Relaxed crystal structures

Hg2Sn3Se8 (C2/m), relaxed in r2SCAN+rVV10:
{"group": "C2/m", "cell": {"a": 12.776, "b": 7.893, "c": 6.81, "beta": 90.53}, "sites": [["Hg", "4i", 0.3754, 0, 0.9934], ["Sn", "2a", 0, 0, 0], ["Sn", "4h", 0, 0.2493, 0.5], ["Se", "4i", 0.12, 0, 0.328], ["Se", "4i", 0.3698, 0, 0.617], ["Se", "8j", 0.1301, 0.2199, 0.8169]]}

Sn2Sb2Se5 (P-3m1), relaxed in r2SCAN+rVV10:
{"group": "P-3m1", "cell": {"a": 4.113, "c": 16.597}, "sites": [["Sn", "2d", "1/3", "2/3", 0.1087], ["Sb", "2c", 0, 0, 0.3274], ["Se", "1a", 0, 0, 0], ["Se", "2d", "1/3", "2/3", 0.4166], ["Se", "2d", "1/3", "2/3", 0.7857]]}

SnSeS (P3m1), relaxed in r2SCAN+rVV10:
{"group": "P3m1", "cell": {"a": 3.744, "c": 6.098}, "sites": [["Sn", "1a", 0, 0, 0], ["S", "1b", "1/3", "2/3", 0.2376], ["Se", "1c", "2/3", "1/3", 0.739]]}
